Relaxed structures from a DFT study of Al(EtCp)Cl2 adsorbed on Al/Ni-terminated NiAl(110)

They can include metastable forms and reference structures, such as a clean host or a free molecule. Learned potentials proposed many of the starting structures, and made any amorphous part.

A slab (Al57C7Cl2H9Ni56), relaxed in rev-vdW-DF2 with the first 56 atoms held:
131
Lattice="14.112 0 0 -4.704 11.6418 0 0 0 25" pbc="T T F"
Ni 0 0 6
Ni 7.056 0 6
Al 4.704 0.832 6
Al 11.76 0.832 6
Ni 2.352 1.663 6
Ni 9.408 1.663 6
Al 0 2.495 6
Al 7.056 2.495 6
Ni 4.704 3.326 6
Ni 11.76 3.326 6
Al 2.352 4.158 6
Al 9.408 4.158 6
Ni 0 4.989 6
Ni 7.056 4.989 6
Al -2.352 5.821 6
Al 4.704 5.821 6
Ni 2.352 6.652 6
Ni 9.408 6.652 6
Al 0 7.484 6
Al 7.056 7.484 6
Ni -2.352 8.316 6
Ni 4.704 8.316 6
Al 2.352 9.147 6
Al 9.408 9.147 6
Ni 0 9.979 6
Ni 7.056 9.979 6
Al -2.352 10.81 6
Al 4.704 10.81 6
Ni 3.528 0 8.037
Ni 10.584 0 8.037
Al 1.176 0.832 8.037
Al 8.232 0.832 8.037
Ni 5.88 1.663 8.037
Ni 12.936 1.663 8.037
Al 3.528 2.495 8.037
Al 10.584 2.495 8.037
Ni 1.176 3.326 8.037
Ni 8.232 3.326 8.037
Al -1.176 4.158 8.037
Al 5.88 4.158 8.037
Ni 3.528 4.989 8.037
Ni 10.584 4.989 8.037
Al 1.176 5.821 8.037
Al 8.232 5.821 8.037
Ni -1.176 6.652 8.037
Ni 5.88 6.652 8.037
Al 3.528 7.484 8.037
Al 10.584 7.484 8.037
Ni 1.176 8.316 8.037
Ni 8.232 8.316 8.037
Al -1.176 9.147 8.037
Al 5.88 9.147 8.037
Ni -3.528 9.979 8.037
Ni 3.528 9.979 8.037
Al 1.176 10.81 8.037
Al 8.232 10.81 8.037
Ni 0.002 0.008 10.035
Ni 2.343 1.666 10.031
Ni 4.692 3.332 10.031
Ni 11.769 3.329 10.029
Ni -0.006 4.991 10.047
Ni 7.054 4.982 10.028
Al 4.689 5.824 10.048
Ni 2.338 6.658 10.033
Ni 9.414 6.66 10.039
Ni -2.349 8.316 10.038
Al 4.698 0.83 10.063
Al 11.751 0.824 10.101
Ni 9.416 1.661 10.077
Al 0.006 2.503 10.055
Al 7.047 2.496 10.064
Al 2.346 4.163 10.071
Al 9.412 4.168 10.059
Al -2.353 5.822 10.072
Al -0.006 7.484 10.065
Al 7.056 7.479 10.071
Ni 4.707 8.348 10.091
Al 2.353 9.152 10.082
Al 9.416 9.155 10.055
Ni 0.011 9.984 10.067
Ni 7.045 9.978 10.09
Al -2.352 10.81 10.06
Al 4.718 10.831 10.08
Ni 2.34 11.625 10.066
Ni 5.835 1.656 11.977
Ni 12.975 1.694 11.967
Ni 1.17 3.33 11.992
Ni 8.241 3.345 11.977
Ni 3.529 4.992 11.989
Ni 10.58 5.01 11.997
Ni -1.177 6.647 11.998
Ni 5.852 6.601 11.956
Ni 1.159 8.301 11.984
Ni 8.264 8.321 11.97
Ni -3.508 9.98 11.988
Ni 3.553 10.045 12.032
Ni -1.176 11.637 11.975
Al 8.163 0.88 12.133
Ni 5.866 11.628 12.117
Al 1.186 0.831 12.205
Al 3.504 2.499 12.182
Al 10.594 2.546 12.154
Al 5.878 4.143 12.184
Al -1.181 4.166 12.209
Al 1.175 5.816 12.196
Al 8.224 5.829 12.188
Al 3.503 7.486 12.16
Al 10.592 7.49 12.202
Al -1.18 9.138 12.172
Al 8.279 10.808 12.162
Al 5.911 9.057 12.258
Al 1.184 10.788 12.376
Al 4.373 10.586 14.201
Cl 10.712 0.456 14.628
H 5.644 1.663 14.726
H 1.96 8.176 14.688
H -0.142 10.841 14.748
Cl 5.608 8.771 14.794
C 0.909 11.061 14.936
C 6.165 0.751 15.013
H -0.46 8.517 15.215
C 7.442 0.676 15.525
C 1.845 10.155 15.455
C 1.677 8.683 15.64
H 8.114 1.509 15.718
C 3.046 10.908 15.764
C 0.256 8.251 16.008
H 0.205 7.16 16.135
H 2.398 8.322 16.392
H 3.717 10.586 16.572
H -0.077 8.727 16.941

A slab (Al57C7Cl2H9Ni56), relaxed in rev-vdW-DF2 with the first 56 atoms held:
131
Lattice="14.112 0 0 -4.704 11.6418 0 0 0 25" pbc="T T F"
Ni 0 0 6
Ni 7.056 0 6
Al 4.704 0.832 6
Al 11.76 0.832 6
Ni 2.352 1.663 6
Ni 9.408 1.663 6
Al 0 2.495 6
Al 7.056 2.495 6
Ni 4.704 3.326 6
Ni 11.76 3.326 6
Al 2.352 4.158 6
Al 9.408 4.158 6
Ni 0 4.989 6
Ni 7.056 4.989 6
Al -2.352 5.821 6
Al 4.704 5.821 6
Ni 2.352 6.652 6
Ni 9.408 6.652 6
Al 0 7.484 6
Al 7.056 7.484 6
Ni -2.352 8.316 6
Ni 4.704 8.316 6
Al 2.352 9.147 6
Al 9.408 9.147 6
Ni 0 9.979 6
Ni 7.056 9.979 6
Al -2.352 10.81 6
Al 4.704 10.81 6
Ni 3.528 0 8.037
Ni 10.584 0 8.037
Al 1.176 0.832 8.037
Al 8.232 0.832 8.037
Ni 5.88 1.663 8.037
Ni 12.936 1.663 8.037
Al 3.528 2.495 8.037
Al 10.584 2.495 8.037
Ni 1.176 3.326 8.037
Ni 8.232 3.326 8.037
Al -1.176 4.158 8.037
Al 5.88 4.158 8.037
Ni 3.528 4.989 8.037
Ni 10.584 4.989 8.037
Al 1.176 5.821 8.037
Al 8.232 5.821 8.037
Ni -1.176 6.652 8.037
Ni 5.88 6.652 8.037
Al 3.528 7.484 8.037
Al 10.584 7.484 8.037
Ni 1.176 8.316 8.037
Ni 8.232 8.316 8.037
Al -1.176 9.147 8.037
Al 5.88 9.147 8.037
Ni -3.528 9.979 8.037
Ni 3.528 9.979 8.037
Al 1.176 10.81 8.037
Al 8.232 10.81 8.037
Ni 14.11 0.002 10.043
Ni 2.344 1.659 10.034
Ni 9.41 1.663 10.024
Ni 11.765 3.328 10.039
Ni -0.001 4.99 10.045
Ni 2.347 6.652 10.043
Ni -2.345 8.319 10.035
Ni -0.001 9.977 10.039
Ni 2.345 11.641 10.023
Al 4.693 0.829 10.058
Al 11.763 0.835 10.069
Al -0.003 2.494 10.072
Al 7.053 2.494 10.061
Ni 4.708 3.338 10.086
Al 2.34 4.15 10.056
Al 9.41 4.16 10.062
Ni 7.045 5.004 10.103
Al -2.346 5.827 10.058
Al 4.694 5.818 10.064
Ni 9.398 6.652 10.082
Al 0 7.484 10.068
Al 7.064 7.492 10.064
Ni 4.718 8.303 10.081
Al 2.355 9.144 10.068
Al 9.42 9.157 10.056
Ni 7.057 9.982 10.051
Al -2.352 10.811 10.07
Al 4.705 10.808 10.069
Ni 10.586 0 11.982
Ni 5.866 1.645 11.964
Ni 12.931 1.668 11.997
Ni 1.17 3.326 11.995
Ni 8.234 3.326 11.959
Ni 3.485 4.972 11.966
Ni 10.606 4.992 11.966
Ni -1.172 6.65 11.99
Ni 5.872 6.669 12.001
Ni 1.181 8.31 11.988
Ni 8.266 8.348 11.964
Ni -3.525 9.985 11.995
Ni 3.531 9.976 11.977
Ni -1.177 11.634 11.992
Al 1.172 0.833 12.199
Al 8.227 0.838 12.176
Al 3.501 2.471 12.178
Al 10.576 2.495 12.193
Al -1.175 4.157 12.205
Al 1.168 5.82 12.198
Al 3.534 7.477 12.228
Al 10.617 7.5 12.179
Al -1.17 9.146 12.198
Al 1.176 10.809 12.181
Al 8.236 10.822 12.2
Al 5.872 4.131 12.292
Al 8.264 5.819 12.288
Al 5.891 9.142 12.261
Al 6.1 6.379 14.287
Cl 5.575 4.188 14.761
Cl 8.329 6.135 14.769
H 5.083 10.629 14.807
H 2.746 9.295 14.872
H 1.166 7.498 15.01
H 2.974 5.734 15.131
C 3.714 8.871 15.13
C 4.963 9.585 15.091
C 3.93 7.59 15.62
C 5.966 8.753 15.557
H 7.015 9.01 15.695
C 2.909 6.528 15.902
C 5.372 7.45 15.853
C 1.472 7.044 15.966
H 0.774 6.221 16.175
H 5.746 6.839 16.685
H 3.172 6.022 16.848
H 1.355 7.804 16.752

A slab (Al57C7Cl2H9Ni56), relaxed in rev-vdW-DF2 with the first 56 atoms held:
131
Lattice="14.112 0 0 -4.704 11.6418 0 0 0 25" pbc="T T F"
Ni 0 0 6
Ni 7.056 0 6
Al 4.704 0.832 6
Al 11.76 0.832 6
Ni 2.352 1.663 6
Ni 9.408 1.663 6
Al 0 2.495 6
Al 7.056 2.495 6
Ni 4.704 3.326 6
Ni 11.76 3.326 6
Al 2.352 4.158 6
Al 9.408 4.158 6
Ni 0 4.989 6
Ni 7.056 4.989 6
Al -2.352 5.821 6
Al 4.704 5.821 6
Ni 2.352 6.652 6
Ni 9.408 6.652 6
Al 0 7.484 6
Al 7.056 7.484 6
Ni -2.352 8.316 6
Ni 4.704 8.316 6
Al 2.352 9.147 6
Al 9.408 9.147 6
Ni 0 9.979 6
Ni 7.056 9.979 6
Al -2.352 10.81 6
Al 4.704 10.81 6
Ni 3.528 0 8.037
Ni 10.584 0 8.037
Al 1.176 0.832 8.037
Al 8.232 0.832 8.037
Ni 5.88 1.663 8.037
Ni 12.936 1.663 8.037
Al 3.528 2.495 8.037
Al 10.584 2.495 8.037
Ni 1.176 3.326 8.037
Ni 8.232 3.326 8.037
Al -1.176 4.158 8.037
Al 5.88 4.158 8.037
Ni 3.528 4.989 8.037
Ni 10.584 4.989 8.037
Al 1.176 5.821 8.037
Al 8.232 5.821 8.037
Ni -1.176 6.652 8.037
Ni 5.88 6.652 8.037
Al 3.528 7.484 8.037
Al 10.584 7.484 8.037
Ni 1.176 8.316 8.037
Ni 8.232 8.316 8.037
Al -1.176 9.147 8.037
Al 5.88 9.147 8.037
Ni -3.528 9.979 8.037
Ni 3.528 9.979 8.037
Al 1.176 10.81 8.037
Al 8.232 10.81 8.037
Ni 7.05 -0.001 10.023
Ni 14.109 0.002 10.043
Ni 2.344 1.659 10.034
Ni 9.41 1.663 10.024
Ni 11.765 3.328 10.039
Ni -0.001 4.99 10.044
Ni 2.347 6.653 10.044
Ni -2.345 8.319 10.035
Ni -0.002 9.977 10.039
Al 4.693 0.829 10.057
Al 11.762 0.834 10.069
Al -0.003 2.494 10.072
Al 7.053 2.495 10.062
Ni 4.707 3.338 10.086
Al 2.34 4.15 10.056
Al 9.41 4.16 10.061
Ni 7.045 5.004 10.102
Al -2.347 5.827 10.059
Al 4.693 5.818 10.063
Ni 9.398 6.652 10.083
Al 0 7.484 10.068
Al 7.063 7.492 10.065
Ni 4.716 8.303 10.081
Al 2.354 9.144 10.069
Al 9.42 9.157 10.056
Ni 7.057 9.982 10.05
Al -2.353 10.811 10.07
Al 4.705 10.808 10.068
Ni 10.585 0 11.983
Ni 5.865 1.644 11.963
Ni 12.931 1.668 11.997
Ni 1.169 3.326 11.995
Ni 8.236 3.327 11.959
Ni 3.486 4.973 11.966
Ni 10.604 4.992 11.967
Ni -1.173 6.65 11.99
Ni 5.869 6.667 12.001
Ni 1.179 8.31 11.987
Ni 8.266 8.349 11.965
Ni -3.526 9.985 11.995
Ni 3.531 9.978 11.977
Ni -1.177 11.635 11.992
Al 1.172 0.833 12.2
Al 8.227 0.839 12.176
Al 3.501 2.472 12.178
Al 10.576 2.495 12.193
Al -1.176 4.158 12.205
Al 1.167 5.82 12.197
Al 3.532 7.478 12.233
Al 10.616 7.5 12.179
Al -1.171 9.146 12.198
Al 1.175 10.809 12.18
Al 8.235 10.822 12.201
Al 5.872 4.13 12.29
Al 8.262 5.821 12.291
Al 5.891 9.141 12.257
Al 6.086 6.372 14.287
Cl 5.577 4.175 14.758
Cl 8.316 6.146 14.772
H 5.015 10.604 14.817
H 2.694 9.243 14.866
H 1.129 7.435 15.004
H 2.951 5.686 15.118
C 3.666 8.829 15.126
C 4.906 9.559 15.099
C 3.895 7.548 15.613
C 5.916 8.738 15.568
H 6.961 9.007 15.714
C 2.882 6.478 15.892
C 5.336 7.426 15.854
C 1.443 6.984 15.96
H 0.749 6.159 16.177
H 5.712 6.815 16.686
H 1.326 7.748 16.744
H 3.15 5.97 16.836

A slab (Al57C7Cl2H9Ni56), relaxed in rev-vdW-DF2 with the first 56 atoms held:
131
Lattice="14.112 0 0 -4.704 11.6418 0 0 0 25" pbc="T T F"
Ni 0 0 6
Ni 7.056 0 6
Al 4.704 0.832 6
Al 11.76 0.832 6
Ni 2.352 1.663 6
Ni 9.408 1.663 6
Al 0 2.495 6
Al 7.056 2.495 6
Ni 4.704 3.326 6
Ni 11.76 3.326 6
Al 2.352 4.158 6
Al 9.408 4.158 6
Ni 0 4.989 6
Ni 7.056 4.989 6
Al -2.352 5.821 6
Al 4.704 5.821 6
Ni 2.352 6.652 6
Ni 9.408 6.652 6
Al 0 7.484 6
Al 7.056 7.484 6
Ni -2.352 8.316 6
Ni 4.704 8.316 6
Al 2.352 9.147 6
Al 9.408 9.147 6
Ni 0 9.979 6
Ni 7.056 9.979 6
Al -2.352 10.81 6
Al 4.704 10.81 6
Ni 3.528 0 8.037
Ni 10.584 0 8.037
Al 1.176 0.832 8.037
Al 8.232 0.832 8.037
Ni 5.88 1.663 8.037
Ni 12.936 1.663 8.037
Al 3.528 2.495 8.037
Al 10.584 2.495 8.037
Ni 1.176 3.326 8.037
Ni 8.232 3.326 8.037
Al -1.176 4.158 8.037
Al 5.88 4.158 8.037
Ni 3.528 4.989 8.037
Ni 10.584 4.989 8.037
Al 1.176 5.821 8.037
Al 8.232 5.821 8.037
Ni -1.176 6.652 8.037
Ni 5.88 6.652 8.037
Al 3.528 7.484 8.037
Al 10.584 7.484 8.037
Ni 1.176 8.316 8.037
Ni 8.232 8.316 8.037
Al -1.176 9.147 8.037
Al 5.88 9.147 8.037
Ni -3.528 9.979 8.037
Ni 3.528 9.979 8.037
Al 1.176 10.81 8.037
Al 8.232 10.81 8.037
Ni -0.001 0 10.023
Ni 7.064 0.004 10.034
Ni 2.36 1.663 10.023
Ni 9.41 1.661 10.042
Ni 4.705 3.327 10.04
Ni 7.048 4.985 10.036
Ni 2.357 6.653 10.045
Ni 4.704 8.313 10.046
Ni 7.051 9.977 10.037
Al 4.714 0.833 10.06
Al 11.758 0.828 10.068
Al -0.001 2.496 10.069
Al 7.056 2.494 10.069
Ni 11.759 3.323 10.051
Al 9.396 4.149 10.056
Al 2.35 4.162 10.066
Ni -0.014 5 10.082
Al 4.703 5.821 10.069
Al 11.752 5.811 10.06
Ni 9.417 6.654 10.083
Al 0.008 7.486 10.068
Al 7.049 7.477 10.057
Ni -2.342 8.3 10.104
Al 9.407 9.146 10.064
Al 2.365 9.154 10.055
Ni -0.003 9.965 10.083
Al -2.347 10.81 10.058
Al 4.707 10.81 10.072
Ni 3.539 0.012 11.967
Ni 5.882 1.671 11.992
Ni 12.931 1.66 11.982
Ni 1.179 3.33 11.973
Ni 8.229 3.318 11.995
Ni 3.522 4.991 11.988
Ni 10.555 4.958 11.964
Ni -1.178 6.628 12.003
Ni 5.876 6.654 11.99
Ni 1.22 8.335 11.964
Ni 8.205 8.312 11.963
Ni -3.52 9.985 11.959
Ni 3.534 9.978 11.994
Ni 5.886 11.637 11.997
Al 1.181 0.826 12.175
Al 8.237 0.829 12.201
Al 3.529 2.493 12.183
Al 10.58 2.482 12.194
Al 5.873 4.159 12.199
Al 1.17 5.833 12.236
Al 8.201 5.803 12.178
Al 3.536 7.481 12.208
Al 5.877 9.148 12.203
Al 1.201 10.834 12.178
Al 8.242 10.808 12.191
Al -1.18 4.159 12.26
Al 10.55 7.49 12.283
Al -1.163 9.168 12.296
Al -1.421 6.907 14.289
Cl 10.454 7.26 14.747
H -0.21 2.643 14.805
Cl -0.804 9.053 14.789
H 1.996 4.203 14.873
C -0.188 3.696 15.084
H 10.737 4.37 15.06
C 0.989 4.52 15.14
H 11.438 2.814 15.509
C -1.283 4.415 15.55
C 0.635 5.761 15.635
C 11.443 3.888 15.763
H 1.302 6.598 15.832
C -0.811 5.769 15.859
H -1.247 6.344 16.686
C 10.925 4.089 17.192
H 9.925 3.645 17.305
H 10.844 5.158 17.439
H 11.596 3.619 17.925
